Relaxed surfaces of MgAlPd4Li4 (Cmmm)

Miller indices refer to the conventional cell with roughly a = 4.3 Å, b = 15.7 Å, c = 4.3 Å. A slab's termination, or an adsorbate's site, needn't be the most stable one. Unless it was free, the lattice is the bulk crystal's, which may come from another functional.

A (010) slab (1 Al, 4 Li, 1 Mg and 4 Pd atoms), relaxed in RPBE:
10
Lattice="4.3442 0 0 0 4.3498 0 0 0 20.602" pbc="T T F"
Li 0 0 7.157
Li 2.172 2.175 7.168
Pd 2.172 0 8.72
Pd 0 2.175 8.721
Mg 0 0 10.301
Al 2.172 2.175 10.301
Pd 2.172 0 11.882
Pd 0 2.175 11.881
Li 0 0 13.445
Li 2.172 2.175 13.434

A (010) slab with H added as an adsorbate (2 Al, 1 H, 8 Li, 2 Mg and 8 Pd atoms), relaxed in RPBE with the first 12 atoms held:
21
Lattice="4.3442 4.3498 0 -4.3442 4.3498 0 0 0 20.602" pbc="T T F"
Li 0 0 5.907
Li -2.172 2.175 5.918
Li 2.172 2.175 5.918
Li 0 4.35 5.907
Pd 0 2.175 7.471
Pd -2.172 4.35 7.47
Pd 2.172 4.35 7.47
Pd 0 6.525 7.471
Mg 0 0 9.051
Al -2.172 2.175 9.051
Al 2.172 2.175 9.051
Mg 0 4.35 9.051
Pd 0 2.175 10.587
Pd -0.001 6.524 10.587
Pd -2.173 4.349 10.701
Pd 2.172 4.349 10.66
Li -2.173 2.201 12.171
Li -4.322 4.349 12.184
Li -0.024 4.349 12.183
Li -2.173 6.497 12.171
H -2.172 4.35 12.461

A (010) slab with H added as an adsorbate (2 Al, 1 H, 8 Li, 2 Mg and 8 Pd atoms), relaxed in RPBE with the first 12 atoms held:
21
Lattice="4.3442 4.3498 0 -4.3442 4.3498 0 0 0 20.602" pbc="T T F"
Li 0 0 5.907
Li -2.172 2.175 5.918
Li 2.172 2.175 5.918
Li 0 4.35 5.907
Pd 0 2.175 7.471
Pd -2.172 4.35 7.47
Pd 2.172 4.35 7.47
Pd 0 6.525 7.471
Mg 0 0 9.051
Al -2.172 2.175 9.051
Al 2.172 2.175 9.051
Mg 0 4.35 9.051
Pd 2.156 4.363 10.613
Pd 0.013 6.509 10.612
Pd -0.014 2.168 10.683
Pd -2.179 4.336 10.684
H 1.065 1.066 11.656
Li 2.257 2.261 12.19
Li 4.226 4.23 12.222
Li 0.025 4.374 12.191
Li 2.141 6.495 12.19

A (010) slab with CO added as an adsorbate (2 Al, 1 C, 8 Li, 2 Mg, 1 O and 8 Pd atoms), relaxed in RPBE with the first 12 atoms held:
22
Lattice="4.3442 4.3498 0 -4.3442 4.3498 0 0 0 20.602" pbc="T T F"
Li 0 0 5.907
Li -2.172 2.175 5.918
Li 2.172 2.175 5.918
Li 0 4.35 5.907
Pd 0 2.175 7.471
Pd -2.172 4.35 7.47
Pd 2.172 4.35 7.47
Pd 0 6.525 7.471
Mg 0 0 9.051
Al -2.172 2.175 9.051
Al 2.172 2.175 9.051
Mg 0 4.35 9.051
Pd -0.011 2.18 10.555
Pd 0.018 6.515 10.625
Pd 2.173 4.342 10.663
Pd -2.153 4.302 10.759
Li -0.022 0.045 12.246
Li 2.132 2.158 12.233
Li -2.123 2.133 12.328
Li 0.062 4.269 12.32
C -2.175 4.417 12.822
O -1.542 3.668 13.589

A (010) slab with CO added as an adsorbate (2 Al, 1 C, 8 Li, 2 Mg, 1 O and 8 Pd atoms), relaxed in RPBE with the first 12 atoms held:
22
Lattice="4.3442 4.3498 0 -4.3442 4.3498 0 0 0 20.602" pbc="T T F"
Li 0 0 5.907
Li -2.172 2.175 5.918
Li 2.172 2.175 5.918
Li 0 4.35 5.907
Pd 0 2.175 7.471
Pd -2.172 4.35 7.47
Pd 2.172 4.35 7.47
Pd 0 6.525 7.471
Mg 0 0 9.051
Al -2.172 2.175 9.051
Al 2.172 2.175 9.051
Mg 0 4.35 9.051
Pd -0.011 2.195 10.588
Pd -0.011 6.505 10.588
Pd 2.179 4.35 10.65
Pd -2.116 4.35 10.8
Li 2.174 2.263 12.212
Li 2.174 6.436 12.212
Li -4.326 4.35 12.252
Li 0.052 4.35 12.354
C -2.275 4.35 12.857
O -1.417 4.35 13.738

A (010) slab with CO added as an adsorbate (2 Al, 1 C, 8 Li, 2 Mg, 1 O and 8 Pd atoms), relaxed in RPBE with the first 12 atoms held:
22
Lattice="4.3442 4.3498 0 -4.3442 4.3498 0 0 0 20.602" pbc="T T F"
Li 0 0 5.907
Li -2.172 2.175 5.918
Li 2.172 2.175 5.918
Li 0 4.35 5.907
Pd 0 2.175 7.471
Pd -2.172 4.35 7.47
Pd 2.172 4.35 7.47
Pd 0 6.525 7.471
Mg 0 0 9.051
Al -2.172 2.175 9.051
Al 2.172 2.175 9.051
Mg 0 4.35 9.051
Pd 0 2.175 10.569
Pd 2.172 4.35 10.6
Pd 0 6.525 10.569
Pd -2.172 4.35 10.921
Li 2.172 2.281 12.15
Li 2.172 6.419 12.15
Li 0.127 4.35 12.17
Li 4.217 4.35 12.17
C -2.172 4.35 12.872
O -2.172 4.35 14.072
